Relaxed point defects in AsV3Ag4Hg4O16 (P2)

Each is one defect in a periodic cell, named by the atoms that it adds and removes. Nearby atoms may have rearranged, and its site needn't be the most stable one. Unless it was free, the lattice is the bulk crystal's, which may come from another functional.

Ag in place of one Hg atom (Ag13As3Hg11O48V9, charge -1), relaxed in r2SCAN:
84
Lattice="0 10.1509 0 -9.7652 0 5.8866 0.7936 0 11.773" pbc="T T T"
O -0.912 2.734 0.917
O -2.48 5.311 2.003
O -0.523 7.424 1.983
Hg -1.515 2.979 2.918
V -1.495 6.325 2.948
Hg -4.88 7.939 2.95
Ag -1.507 9.871 2.977
O -5.878 2.315 3.798
O -3.914 0.228 3.887
O -0.503 5.332 3.9
O -2.474 7.43 3.906
O -2.1 2.739 4.924
O -5.405 7.802 4.927
O -4 4.868 4.957
O -7.334 9.928 4.952
O -0.598 9.917 4.972
Ag -9.723 0.34 5.877
Ag -3.064 0.334 5.899
Ag -6.413 2.246 5.862
Hg 0.365 2.231 5.887
As -3.014 3.852 5.876
Ag -6.381 5.252 5.891
Ag 0.39 5.391 5.886
Hg -9.745 7.279 5.889
Hg -3.007 7.27 5.885
V -6.37 8.912 5.905
V 0.384 8.91 5.915
O -3.912 2.702 6.795
O -2.011 4.836 6.813
O -8.793 4.878 6.783
O -7.375 7.811 6.856
O -0.593 7.776 6.854
O -5.362 9.849 6.89
O -2.036 0.206 7.835
O -8.881 0.215 7.884
O -6.901 2.279 7.936
O -0.051 2.302 7.889
O -5.456 5.28 7.899
O -3.5 7.401 7.876
V -1.102 1.215 8.817
Hg -4.586 2.937 8.77
Ag -7.869 4.643 8.786
Ag -1.116 4.654 8.816
V -4.485 6.31 8.841
Hg -7.892 7.945 8.837
Hg -1.099 7.879 8.835
V -7.911 1.232 8.855
Ag -4.516 9.845 8.879
O -2.166 2.307 9.726
O -6.957 0.225 9.844
O -0.163 0.229 9.819
O -8.966 2.346 9.785
O -3.498 5.338 9.812
O -5.477 7.428 9.779
O -5.087 2.738 10.806
O -6.998 4.854 10.821
O -0.229 4.851 10.822
O -8.395 7.822 10.823
O -1.599 7.795 10.817
O -3.547 9.917 10.818
Hg -2.604 2.224 11.723
As -5.996 3.865 11.749
As 0.784 3.862 11.744
Ag -6.002 0.318 11.777
Ag -2.601 5.387 11.797
Hg -5.977 7.29 11.768
V -2.573 8.91 11.778
O -6.899 2.737 12.695
O -4.996 4.853 12.681
O -3.56 7.81 12.741
O -1.582 9.886 12.738
O -8.402 9.881 12.787
O -5.055 0.217 13.713
O -3.026 2.32 13.715
O -8.464 5.336 13.751
O -6.48 7.425 13.754
V -4.085 1.236 14.675
Hg -7.414 2.959 14.724
Ag -4.121 4.638 14.718
V -7.471 6.324 14.708
Ag -7.445 9.861 14.747
O -6.496 5.306 15.651
O -8.443 7.432 15.673
O -8.079 2.728 16.698

Ag in place of one V atom (Ag13As3Hg12O48V8, charge -4), loosely relaxed in r2SCAN:
84
Lattice="0 10.1509 0 -9.7652 0 5.8866 0.7936 0 11.773" pbc="T T T"
O -1.225 3.096 0.744
O -2.444 5.519 1.891
O 0.056 0.695 2.047
O -0.321 7.459 2.065
Hg -0.951 2.673 2.913
V -1.4 6.347 2.915
Ag -4.759 4.631 3.06
Ag -1.665 9.763 3.108
O -5.869 2.278 3.805
O -0.517 5.222 3.815
O -3.959 0.113 3.904
O -2.383 7.404 3.932
O -5.323 7.659 4.794
O -7.28 9.859 4.821
O -2.174 2.667 4.859
O -4.041 4.8 5.082
O -0.716 9.827 5.124
V -6.279 8.833 5.732
Hg -6.359 2.325 5.789
Ag -2.98 0.431 5.892
As -2.988 3.739 5.904
Ag -6.47 5.372 5.945
Hg -2.994 7.147 5.885
Hg -9.622 7.411 5.927
Hg 0.401 2.345 6.002
V 0.301 8.835 6.027
O -5.246 9.82 6.63
O -1.926 4.795 6.715
O -8.868 4.966 6.714
O -7.225 7.771 6.741
O -3.812 2.671 6.942
O -0.674 7.672 6.958
O -6.924 2.556 7.686
O -3.61 7.366 7.839
O -2.003 0.113 7.875
O -5.524 5.218 7.924
O -0.094 2.279 7.984
Ag -4.363 9.748 8.647
Ag -1.202 4.636 8.74
Ag -7.841 4.429 8.835
V -4.609 6.304 8.835
Hg -7.864 8.382 8.826
Ag -7.916 0.783 8.851
V -1.129 1.155 8.872
Hg -5.053 2.596 8.897
Hg -1.134 7.76 8.933
O -2.221 2.218 9.748
O -5.668 7.432 9.689
O -6.122 0.61 9.755
O -3.58 5.439 9.849
O -0.152 0.172 9.857
O -8.805 2.608 9.991
O -0.143 5.041 10.58
O -3.432 9.803 10.665
O -1.48 7.727 10.937
O -8.518 7.762 10.909
O -6.828 4.954 10.97
O -4.768 3.004 11.057
As 0.691 4.015 11.632
Ag -9.266 5.374 11.65
Ag -2.589 5.354 11.747
Hg -6.127 7.392 11.716
Ag -5.893 0.374 11.785
Ag 0.679 0.413 11.788
Hg -2.576 2.152 11.782
V -2.605 8.833 11.753
As -5.844 3.984 11.938
O -3.724 7.736 12.587
O -6.757 2.793 12.806
O -1.786 9.833 12.821
O -8.463 9.855 12.834
O -4.961 4.999 12.958
O -5.018 0.176 13.697
O -8.455 5.386 13.716
O -2.954 2.231 13.813
O -6.507 7.471 13.759
Hg -4.063 7.758 14.593
V -4.041 1.159 14.683
Hg -7.47 3.016 14.737
V -7.49 6.366 14.706
Ag -7.479 9.878 14.717
O -6.537 5.352 15.68
O -8.441 7.499 15.659
O -8.193 2.786 16.668

Ag in place of one V atom (Ag13As3Hg12O48V8, charge -3, atomic moments summing to 0.9 μB), loosely relaxed in r2SCAN:
84
Lattice="0 10.1509 0 -9.7652 0 5.8866 0.7936 0 11.773" pbc="T T T"
O -1.163 3.03 0.762
O -2.447 5.475 1.903
O -0.365 7.44 2.031
O 0.077 0.567 2.066
V -4.813 1.168 2.916
Hg -0.979 2.675 2.922
V -1.414 6.329 2.915
Ag -4.796 4.649 3.053
Ag -1.648 9.76 3.072
O -5.835 2.288 3.822
O -0.494 5.236 3.819
O -3.913 0.11 3.886
O -2.386 7.412 3.922
O -7.278 9.898 4.825
O -2.163 2.675 4.873
O -5.366 7.691 4.855
O -4.029 4.819 5.066
O -0.716 9.904 5.1
Hg -6.337 2.311 5.808
V -6.296 8.897 5.771
Ag -2.986 0.435 5.893
As -2.984 3.761 5.902
Ag -6.449 5.372 5.927
Hg -2.993 7.148 5.88
Hg -9.671 7.385 5.902
Hg 0.378 2.328 5.981
V 0.309 8.901 5.984
O -1.929 4.815 6.728
O -8.826 4.938 6.732
O -5.256 9.89 6.652
O -7.286 7.89 6.815
O -3.817 2.683 6.927
O -0.64 7.718 6.905
O -6.9 2.495 7.707
O -3.604 7.381 7.84
O -2.059 0.117 7.896
O -5.543 5.242 7.921
O -0.132 2.289 7.965
Ag -1.167 4.655 8.747
Ag -4.366 9.757 8.686
Ag -7.898 0.762 8.846
Ag -7.838 4.371 8.837
V -4.589 6.298 8.833
Hg -7.87 8.225 8.829
V -1.158 1.17 8.868
Hg -5.012 2.631 8.883
Hg -1.131 7.787 8.884
O -6.113 0.503 9.731
O -5.616 7.424 9.725
O -0.16 0.193 9.835
O -2.234 2.236 9.756
O -3.57 5.407 9.833
O -8.827 2.537 9.969
O -0.132 5.007 10.619
O -3.464 9.82 10.717
O -8.473 7.871 10.836
O -1.52 7.727 10.888
O -4.831 2.958 11.042
O -6.873 4.936 10.95
As 0.732 3.987 11.651
Ag -9.292 5.379 11.667
Ag -2.591 5.373 11.747
Hg -6.078 7.376 11.739
Ag -5.849 0.368 11.777
Ag 0.644 0.396 11.788
Hg -2.582 2.189 11.783
V -2.603 8.831 11.762
As -5.89 3.968 11.92
O -3.682 7.737 12.647
O -6.798 2.78 12.795
O -1.746 9.841 12.794
O -8.467 9.895 12.819
O -4.98 4.974 12.924
O -5.016 0.193 13.718
O -8.458 5.391 13.714
O -2.94 2.237 13.808
O -6.504 7.477 13.76
Hg -7.47 2.99 14.738
V -7.492 6.368 14.704
Hg -4.073 7.78 14.65
Ag -7.483 9.877 14.713
O -6.542 5.351 15.677
O -8.448 7.503 15.653
O -8.156 2.765 16.676

Hg in place of one O atom (Ag12As3Hg13O47V9, charge +2), loosely relaxed in r2SCAN:
84
Lattice="0 10.1509 0 -9.7652 0 5.8866 0.7936 0 11.773" pbc="T T T"
Ag -0.06 0.301 0.068
O -0.921 2.578 0.972
O -0.538 7.393 2.011
O -2.465 5.208 2.072
Hg -1.889 2.979 2.891
Ag -1.432 9.839 2.949
V -1.505 6.291 2.998
Hg -4.88 7.908 3.008
O -6.081 2.391 3.781
O -2.511 7.416 3.915
O -0.498 5.389 3.994
O -4.15 0.269 4.066
O -4.033 4.826 4.871
O -0.547 9.95 4.864
O -2.107 2.76 5.006
O -5.402 7.866 5.012
O -7.519 9.708 4.962
Ag -2.914 0.379 5.797
Hg -6.431 2.545 5.793
Ag -6.264 5.447 5.829
Hg 0.338 2.268 5.933
As -3.06 3.902 5.891
Hg -2.893 7.327 5.928
V -6.54 8.774 5.928
O -4.02 2.794 6.822
O -2.114 4.927 6.838
O -7.435 7.583 6.829
O -8.937 4.806 6.875
O -0.54 7.89 6.859
O -5.726 9.877 7.123
O -2.006 0.323 7.738
O -8.466 0.054 7.769
O -6.842 2.362 7.845
O -5.36 5.412 7.818
O -3.453 7.564 7.906
O -0.033 2.371 8.02
V -6.927 0.602 8.176
Ag -7.544 4.879 8.555
V -1.094 1.238 8.847
Ag -1.12 4.697 8.811
V -4.42 6.409 8.842
Hg -7.981 7.773 8.848
Ag -3.994 9.779 8.796
Hg -4.414 3.077 8.851
Hg -1.019 7.923 8.855
Hg -8.85 2.59 9.303
O -0.191 0.175 9.8
O -6.639 0.282 9.776
O -2.172 2.286 9.78
O -3.448 5.398 9.788
O -5.465 7.437 9.799
O -7.047 4.801 10.704
O -5.026 2.793 10.827
O -1.624 7.777 10.818
O -0.336 4.745 10.885
O -8.328 7.852 10.856
O -3.566 9.902 10.989
As -6.037 3.89 11.706
Ag -5.944 0.376 11.805
Hg -2.677 2.131 11.756
As 0.699 3.77 11.793
Ag -9.342 5.395 11.826
Ag -2.639 5.358 11.847
Hg 0.698 7.125 11.782
Hg -5.943 7.335 11.801
V -9.334 8.982 11.76
V -2.542 8.86 11.856
O -6.926 2.743 12.638
O -5.111 4.951 12.64
O -8.36 10.012 12.688
O -3.508 7.744 12.82
O -1.51 9.833 12.798
O -5.171 0.152 13.83
O -3.149 2.209 13.755
O -8.395 5.279 13.761
O -6.499 7.482 13.79
Ag -4.147 4.718 14.616
Hg -7.551 3.017 14.672
V -7.442 6.317 14.717
Ag -7.548 9.801 14.707
V -4.237 1.205 14.752
O -6.431 5.345 15.68
O -8.484 7.333 15.697
O -8.07 2.725 16.736

Hg in place of one O atom (Ag12As3Hg13O47V9, charge -2), loosely relaxed in r2SCAN:
84
Lattice="0 10.1509 0 -9.7652 0 5.8866 0.7936 0 11.773" pbc="T T T"
O -0.841 2.757 0.963
O -2.519 5.356 2.131
O -0.443 7.306 2.071
Hg -1.492 3.094 2.939
V -1.428 6.328 3.033
Hg -4.805 7.715 3.053
Ag -1.774 9.789 3.211
O -4.057 0.231 3.883
O -0.445 5.261 3.949
O -2.35 7.5 4.012
O -7.056 9.632 4.764
O -2.094 2.764 4.931
O -3.953 4.901 4.936
O -0.518 9.887 4.973
O -5.158 7.611 5.064
Ag -3.231 0.444 5.813
Hg -6.652 2.257 5.864
As -2.991 3.896 5.874
Ag -6.43 5.147 5.93
V -6.194 8.751 5.928
Hg -2.856 7.265 6.009
Hg 0.237 2.286 6.083
O -8.907 4.994 6.651
O -3.877 2.759 6.802
O -1.971 4.871 6.815
O -7.248 7.746 6.896
O -5.334 9.803 6.939
O -0.557 7.83 6.959
Hg -9.257 0.126 7.548
O -2.17 0.322 7.629
O -5.38 5.355 7.876
O -3.404 7.432 8.014
O -0.078 2.309 8.067
O -6.75 2.335 8.49
Ag -7.875 4.66 8.583
V -1.24 1.15 8.744
Hg -4.45 3.035 8.793
Ag -1.142 4.676 8.825
V -4.469 6.346 8.902
Hg -7.889 7.727 8.878
Ag -4.476 9.794 8.909
Hg -1.047 7.764 8.983
V -7.841 1.389 9.309
O -0.423 10.131 9.631
O -2.269 2.197 9.72
O -5.511 7.439 9.825
O -3.543 5.344 9.892
O -7.166 -0.001 9.988
O -9.038 2.435 10.011
O -6.93 4.82 10.617
O -4.94 2.778 10.837
O -3.549 9.807 10.845
O -0.675 4.805 10.934
O -8.414 7.696 10.894
O -1.618 7.755 10.993
Ag -5.927 0.334 11.658
Hg -2.502 2.188 11.728
As -6.013 3.855 11.651
As 0.59 4.001 11.703
Ag -9.263 5.354 11.748
Hg -6 7.278 11.831
V -9.338 8.879 11.835
V -2.647 8.83 11.902
Ag -2.755 5.372 11.961
O -6.95 2.688 12.503
O -5.163 4.885 12.688
O -3.659 7.682 12.816
O -8.367 9.89 12.787
O -1.735 9.821 12.922
O -4.852 0.123 13.468
O -2.852 2.313 13.72
O -8.324 5.176 13.655
O -6.55 7.486 13.821
V -4.038 1.208 14.488
Ag -7.088 9.732 14.511
Hg -7.337 3.03 14.602
Ag -4.096 4.616 14.686
V -7.452 6.221 14.697
O -5.151 2.317 15.131
O -6.343 5.291 15.599
O -8.577 6.992 15.716
O -8.442 2.966 16.432
Ag -8.36 0.738 16.657
Hg -8.898 8.287 17.537

Hg in place of one O atom (Ag12As3Hg13O47V9, charge +1, atomic moments summing to 0.8 μB), loosely relaxed in r2SCAN:
84
Lattice="0 10.1509 0 -9.7652 0 5.8866 0.7936 0 11.773" pbc="T T T"
Ag -0.043 0.372 0.047
O -1.021 2.682 0.918
O -0.539 7.459 1.929
O -2.485 5.332 1.983
Hg -2.19 3.223 2.91
V -1.522 6.398 2.93
Ag -1.739 9.727 2.897
Ag -4.957 4.762 3.174
Hg 0.102 1.669 3.263
O -2.564 7.512 3.817
O -5.939 2.44 3.878
O -4.024 0.303 4.002
O -0.551 5.505 3.965
O -0.607 9.803 4.772
O -5.415 7.954 4.899
O -7.53 9.776 4.937
O -2.177 2.831 5.093
O -3.982 4.998 5.122
Ag -2.824 0.493 5.783
Hg -3.017 7.341 5.83
Hg -6.336 2.568 5.899
V -6.537 8.825 5.864
As -9.744 3.816 6.04
Ag -6.589 5.393 6.018
Ag 0.319 5.424 5.963
As -3.015 3.96 6.06
O -7.438 7.595 6.718
O -0.552 7.774 6.753
O -4.002 2.859 6.97
O -2.01 4.927 7.005
O -8.75 4.647 7.129
O -5.721 9.89 7.088
O -1.889 0.295 7.712
O -8.436 0.083 7.762
O 0.126 2.336 7.833
O -3.58 7.523 7.803
O -5.51 5.368 7.883
O -6.738 2.342 7.96
V -6.878 0.612 8.203
Ag -3.935 9.813 8.604
V -0.916 1.284 8.727
Hg -7.935 7.659 8.739
Hg -1.091 7.9 8.717
V -4.529 6.39 8.796
Hg -4.415 3.091 8.992
Ag -1.094 4.701 9.018
Ag -8.174 4.061 9.305
O -0.009 0.243 9.713
O -1.947 2.365 9.693
O -5.519 7.493 9.734
O -6.608 0.236 9.795
O -3.521 5.411 9.756
O -8.361 7.737 10.73
O -1.677 7.8 10.677
O -3.624 9.932 10.822
O -6.727 4.888 10.905
O -4.896 2.75 10.988
O -0.033 4.934 10.97
Hg -8.986 2.542 11.585
Hg -2.499 2.094 11.674
Ag -2.601 5.403 11.741
Hg -6.018 7.281 11.723
Hg 0.658 7.267 11.685
V -9.345 8.878 11.651
V -2.612 8.893 11.693
Ag -5.908 0.368 11.842
As -5.804 3.898 11.918
O -8.345 9.9 12.54
O -1.553 9.868 12.609
O -3.565 7.803 12.688
O -6.745 2.771 12.827
O -4.802 4.876 12.86
O -3.236 2.149 13.633
O -6.492 7.391 13.732
O -8.439 5.275 13.775
O -5.235 0.132 13.933
Hg -4.172 7.937 14.649
Ag -7.577 9.82 14.629
V -7.491 6.326 14.713
V -4.222 1.216 14.756
Hg -7.529 3.009 14.797
O -8.509 7.453 15.6
O -6.512 5.388 15.744
O -7.982 2.736 16.852

Hg in place of one Ag atom (Ag11As3Hg13O48V9, charge +1), relaxed in r2SCAN:
84
Lattice="0 10.1509 0 -9.7652 0 5.8866 0.7936 0 11.773" pbc="T T T"
Ag -0.022 0.341 0.031
O -0.892 2.757 0.961
O -2.504 5.336 1.933
O -0.527 7.423 1.976
Ag -4.794 4.647 2.923
V -1.529 6.319 2.914
Ag -1.527 9.854 2.927
V -4.877 1.219 2.96
Hg -1.495 2.988 2.968
O -3.927 0.204 3.922
O -5.9 2.304 3.923
O -0.567 5.311 3.891
O -2.52 7.432 3.855
O -5.439 7.797 4.893
O -7.397 9.919 4.912
O -0.614 9.911 4.912
O -2.126 2.732 4.962
O -4.022 4.865 4.998
Hg -2.98 7.3 5.847
Ag -2.979 0.338 5.893
Hg -6.369 2.146 5.91
Hg 0.394 2.226 5.901
As -9.738 3.872 5.905
As -3.002 3.87 5.917
Ag 0.369 5.404 5.901
Hg -6.413 5.494 5.863
V -6.408 8.924 5.857
V 0.373 8.919 5.867
O -8.702 4.834 6.838
O -1.988 4.859 6.833
O -7.382 7.796 6.815
O -0.615 7.804 6.824
O -5.417 9.908 6.816
O -3.921 2.753 6.861
O -5.589 5.358 7.785
O -3.566 7.442 7.817
O -8.823 0.202 7.88
O -2.07 0.247 7.881
O -6.842 2.291 7.897
O -0.062 2.319 7.896
V -1.104 1.243 8.849
V -4.555 6.364 8.762
Hg -7.928 7.912 8.801
Hg -1.13 7.916 8.798
Ag -4.512 9.882 8.806
V -7.882 1.219 8.853
Hg -4.495 2.96 8.863
Ag -7.956 4.657 8.927
Ag -1.112 4.678 8.87
O -3.596 5.345 9.707
O -5.489 7.458 9.748
O -6.922 0.236 9.832
O -0.149 0.244 9.82
O -8.92 2.321 9.791
O -2.121 2.354 9.799
O -8.405 7.813 10.792
O -1.642 7.8 10.773
O -3.586 9.936 10.78
O -5.092 2.734 10.855
O -6.965 4.899 10.889
O -0.148 4.895 10.863
Ag -2.622 5.413 11.693
Hg -6.016 7.291 11.744
V -2.618 8.927 11.735
Ag -5.984 0.343 11.793
Hg -2.584 2.231 11.792
As -5.969 3.885 11.801
Hg 0.714 7.304 11.751
O -6.889 2.761 12.741
O -4.939 4.863 12.709
O -3.619 7.831 12.689
O -8.414 9.911 12.719
O -1.623 9.902 12.703
O -6.524 7.434 13.746
O -5.05 0.233 13.758
O -3.043 2.307 13.789
O -8.446 5.357 13.792
Hg -7.467 2.96 14.741
V -7.477 6.359 14.736
Hg -4.1 7.915 14.68
Ag -7.504 9.88 14.698
O -6.454 5.337 15.72
O -8.449 7.459 15.672
O -8.05 2.73 16.737

Hg in place of one V atom (Ag12As3Hg13O48V8, charge -3), loosely relaxed in r2SCAN:
84
Lattice="0 10.1509 0 -9.7652 0 5.8866 0.7936 0 11.773" pbc="T T T"
O -1.007 2.775 0.844
O -2.485 5.344 1.956
O -0.475 7.414 2.003
Ag -1.341 9.98 2.839
Hg -1.406 2.964 2.919
V -1.502 6.35 2.926
V -4.79 1.188 3.013
Ag -4.875 4.637 3.048
O -3.758 0.228 3.922
O -0.58 5.344 3.914
O -2.512 7.432 3.874
O -5.871 2.18 3.985
O -5.338 7.729 4.725
O -7.362 9.797 4.766
O -2.18 2.75 4.889
O -0.72 9.93 5.025
O -4.074 4.844 5.054
V -6.337 8.823 5.698
As -3.017 3.843 5.916
Ag -6.519 5.365 5.931
Hg -3.062 7.279 5.862
Hg -9.651 7.37 5.896
Ag -9.705 0.24 5.988
Ag -2.939 0.358 5.966
Hg -6.331 2.237 6.005
Hg 0.206 2.484 6.035
V 0.268 8.912 5.952
O -5.335 9.856 6.604
O -7.236 7.697 6.674
O -8.873 4.911 6.81
O -1.978 4.872 6.77
O -3.736 2.653 6.909
O -0.725 7.761 6.884
O -5.287 5.169 7.74
O -8.982 0.035 7.92
O -6.7 2.567 7.942
O -3.594 7.471 7.86
O -1.997 0.16 7.975
O -0.117 2.342 8.049
Ag -4.483 9.864 8.624
Hg -7.916 8.407 8.739
Ag -7.808 4.506 8.805
Ag -1.19 4.703 8.802
V -4.548 6.282 8.765
Hg -4.671 2.843 8.885
Hg -1.151 7.852 8.87
V -1.148 1.235 8.964
O -5.799 7.182 9.582
Hg -7.774 1.244 9.654
O -2.278 2.315 9.811
O -3.544 5.407 9.826
O -6.405 9.906 9.887
O -0.175 0.341 10.008
O -9.127 2.796 9.961
O -3.485 9.828 10.61
O -0.215 4.869 10.748
O -6.916 4.793 10.923
O -8.554 7.832 10.855
O -1.472 7.816 10.883
O -4.998 2.694 11.028
Hg -6.192 7.279 11.614
As 0.747 3.899 11.732
Ag -9.319 5.491 11.701
V -2.631 8.886 11.703
Hg -2.628 2.238 11.839
Ag -2.643 5.399 11.79
Ag -5.847 0.096 11.894
As -5.954 3.819 11.903
O -3.714 7.729 12.513
O -6.901 2.691 12.813
O -8.506 9.901 12.802
O -1.864 9.926 12.781
O -4.988 4.819 12.853
O -8.506 5.305 13.722
O -6.527 7.378 13.667
O -4.931 0.154 13.809
O -3.042 2.362 13.853
Hg -4.087 7.809 14.52
Ag -7.493 9.837 14.646
V -7.509 6.308 14.66
Hg -7.442 2.927 14.79
O -6.546 5.308 15.644
O -8.463 7.427 15.615
O -8.049 2.759 16.757

Hg in place of one V atom (Ag12As3Hg13O48V8, charge -2, atomic moments summing to 0.9 μB), loosely relaxed in r2SCAN:
84
Lattice="0 10.1509 0 -9.7652 0 5.8866 0.7936 0 11.773" pbc="T T T"
O -0.977 2.777 0.868
O -2.504 5.363 1.948
O -0.451 7.372 1.983
Hg -1.395 3.033 2.923
V -1.509 6.352 2.918
V -4.727 1.168 2.981
Ag -4.872 4.644 3.037
Ag -1.521 9.945 2.99
O -3.62 0.178 3.823
O -0.598 5.335 3.908
O -2.501 7.461 3.868
O -5.779 2.121 3.999
O -5.413 7.743 4.739
O -7.438 9.829 4.803
O -2.188 2.759 4.87
O -4.065 4.867 5.039
O -0.765 9.965 5.005
V -6.385 8.855 5.711
As -3.01 3.862 5.901
Ag -6.497 5.358 5.891
Hg -9.675 7.299 5.875
Hg -3.074 7.288 5.852
V 0.249 8.928 5.925
Ag -9.688 0.274 6.034
Ag -3.014 0.401 5.992
Hg -6.295 2.236 6
Hg 0.216 2.487 6.036
O -5.35 9.883 6.582
O -7.283 7.765 6.733
O -8.824 4.893 6.801
O -1.973 4.888 6.759
O -3.739 2.676 6.896
O -0.715 7.774 6.862
O -5.319 5.198 7.732
O -3.602 7.488 7.849
O -6.713 2.541 7.932
O -2.015 0.152 7.995
O -0.112 2.331 8.044
O -9.342 10.129 8.092
Ag -4.437 9.864 8.649
Hg -7.923 8.373 8.741
Ag -7.791 4.494 8.815
Ag -1.16 4.697 8.791
V -4.537 6.281 8.758
Hg -1.157 7.857 8.848
Hg -4.674 2.868 8.873
V -1.143 1.231 8.966
O -5.753 7.178 9.626
Hg -7.768 1.229 9.658
O -2.27 2.332 9.791
O -3.522 5.378 9.784
O -6.419 9.878 9.814
O -0.165 0.345 10.014
O -9.109 2.78 9.962
O -0.179 4.848 10.749
O -3.46 9.87 10.716
O -8.582 7.866 10.822
O -6.93 4.79 10.942
O -1.496 7.804 10.858
O -5.025 2.677 11.012
Hg -6.167 7.252 11.637
As 0.783 3.88 11.737
Ag -9.324 5.485 11.687
V -2.573 8.889 11.747
Ag -5.823 0.097 11.844
Hg -2.62 2.27 11.808
Ag -2.628 5.401 11.756
As -5.953 3.813 11.906
O -3.652 7.741 12.556
O -6.89 2.684 12.829
O -4.964 4.812 12.835
O -8.519 9.906 12.772
O -1.706 9.882 12.819
O -8.521 5.326 13.711
O -6.531 7.39 13.666
O -4.891 0.165 13.778
O -3.038 2.362 13.813
Hg -4.106 7.797 14.545
Ag -7.512 9.844 14.635
V -7.518 6.309 14.654
Hg -7.425 2.901 14.805
O -6.559 5.292 15.624
O -8.465 7.433 15.618
O -8.029 2.718 16.767

Hg in place of one As atom (Ag12As2Hg13O48V9, charge -3), loosely relaxed in r2SCAN:
84
Lattice="0 10.1509 0 -9.7652 0 5.8866 0.7936 0 11.773" pbc="T T T"
O -1.242 2.246 1.162
O -0.693 7.354 2.002
O -2.645 5.266 2.194
Ag -1.465 9.77 2.907
V -4.933 1.23 2.983
Ag -4.862 4.694 3.027
V -1.631 6.318 3.045
Hg -1.738 2.648 3.102
O -3.875 0.255 3.899
O -2.589 7.533 3.939
O -5.706 2.441 3.965
O -0.623 5.364 4.019
O -5.487 7.775 4.893
O -0.613 9.943 4.913
O -7.188 10.093 4.868
O -3.846 4.939 5.031
O -2.063 2.717 5.141
Ag -6.379 5.409 5.661
V -6.425 8.948 5.842
V 0.391 8.936 5.837
Ag -3.053 0.322 5.895
Ag -9.673 0.545 5.87
Hg -6.608 2.361 5.905
Ag 0.37 5.42 5.879
Hg -3.021 7.382 5.925
As -2.988 3.887 6.018
Hg -9.661 3.814 6.742
O -7.658 8.019 6.651
O -4.016 2.775 6.846
O -0.549 7.8 6.797
O -8.288 5.305 6.94
O -5.398 9.771 6.916
O -1.972 4.788 7.009
O -5.387 5.454 7.622
O -2.015 0.184 7.778
O -0.069 2.309 7.876
O -3.355 7.441 7.943
O -8.807 0.261 7.96
O -6.751 2.275 8.011
V -4.527 6.369 8.733
Hg -8.102 7.903 8.662
V -1.098 1.194 8.776
Hg -0.979 7.817 8.831
V -7.841 1.253 8.936
Hg -4.49 2.974 8.873
Ag -7.71 4.929 8.941
Ag -4.524 9.842 8.875
Ag -1.092 4.786 8.984
O -5.603 7.504 9.574
O -2.191 2.252 9.67
O -0.148 0.202 9.764
O -8.86 2.401 9.825
O -3.764 5.279 9.768
O -6.927 0.256 9.945
O -8.417 7.858 10.708
O -1.579 7.851 10.811
O -3.603 9.903 10.818
O -5.095 2.682 10.864
O -6.854 4.938 10.917
O -0.465 4.989 10.95
Hg -6 7.386 11.58
Hg -2.486 2.223 11.724
Ag -2.529 5.202 11.749
Hg 0.678 6.777 11.689
Hg -9.317 2.303 11.8
As -5.868 3.897 11.813
V -2.609 8.886 11.765
Ag -5.987 0.355 11.892
O -4.743 4.825 12.65
O -3.61 7.776 12.703
O -8.396 9.912 12.703
O -6.847 2.853 12.768
O -1.676 9.865 12.761
O -6.491 7.495 13.554
O -3.25 2.245 13.662
O -8.457 5.375 13.667
O -5.22 0.21 13.91
V -7.437 6.391 14.558
Hg -4.166 7.902 14.679
Hg -7.42 2.888 14.791
Ag -7.591 9.887 14.787
O -6.371 5.374 15.408
O -8.339 7.48 15.574
O -7.876 2.536 16.713

Hg in place of one As atom (Ag12As2Hg13O48V9, charge -2, atomic moments summing to 0.9 μB), loosely relaxed in r2SCAN:
84
Lattice="0 10.1509 0 -9.7652 0 5.8866 0.7936 0 11.773" pbc="T T T"
O -1.233 2.275 1.153
O -0.716 7.324 1.962
O -2.717 5.264 2.07
Ag -1.466 9.769 2.897
V -4.929 1.215 2.982
V -1.671 6.294 2.968
Hg -1.726 2.63 3.099
Ag -4.922 4.665 3.09
O -3.88 0.228 3.894
O -0.686 5.319 3.94
O -2.593 7.487 3.902
O -5.703 2.425 3.968
O -5.482 7.758 4.894
O -0.619 9.932 4.899
O -7.19 10.077 4.862
O -2.068 2.698 5.136
O -3.833 4.942 5.057
Ag -6.325 5.397 5.704
Ag 0.352 5.417 5.813
V 0.38 8.93 5.829
V -6.404 8.952 5.839
Ag -3.036 0.306 5.888
Ag -9.664 0.566 5.87
Hg -6.618 2.342 5.899
Hg -3.024 7.353 5.9
As -2.965 3.876 6.029
Hg -9.654 3.837 6.742
O -7.623 8.033 6.685
O -0.567 7.798 6.791
O -4.002 2.773 6.854
O -8.287 5.33 6.894
O -5.375 9.789 6.896
O -1.925 4.765 7.008
O -5.344 5.41 7.735
O -2.009 0.204 7.787
O -0.062 2.328 7.88
O -3.361 7.427 7.923
O -8.821 0.268 7.973
O -6.765 2.28 8.003
Hg -8.067 7.932 8.682
V -1.081 1.205 8.784
V -4.464 6.365 8.795
Hg -0.998 7.885 8.811
V -7.846 1.26 8.941
Hg -4.488 2.958 8.867
Ag -7.726 4.937 8.925
Ag -4.519 9.853 8.866
Ag -1.029 4.761 9.002
O -5.537 7.507 9.611
O -2.162 2.26 9.699
O -0.121 0.204 9.752
O -8.852 2.417 9.834
O -6.922 0.262 9.943
O -3.625 5.327 9.859
O -8.424 7.836 10.706
O -1.573 7.866 10.791
O -3.605 9.902 10.818
O -5.057 2.713 10.861
O -6.821 4.963 10.9
O -0.683 5.066 11.05
Hg -6.015 7.409 11.602
Hg -2.498 2.135 11.732
Hg 0.738 6.848 11.684
Hg -9.315 2.309 11.805
As -5.854 3.914 11.804
Ag -2.637 5.254 11.806
V -2.609 8.883 11.758
Ag -5.993 0.358 11.891
O -4.736 4.844 12.67
O -3.608 7.764 12.695
O -8.41 9.909 12.692
O -6.821 2.867 12.758
O -1.672 9.859 12.755
O -6.529 7.487 13.574
O -3.241 2.231 13.661
O -8.506 5.371 13.654
O -5.217 0.199 13.902
V -7.475 6.37 14.557
Hg -4.181 7.9 14.673
Hg -7.405 2.882 14.778
Ag -7.582 9.894 14.77
O -6.414 5.361 15.42
O -8.383 7.451 15.588
O -7.895 2.562 16.698
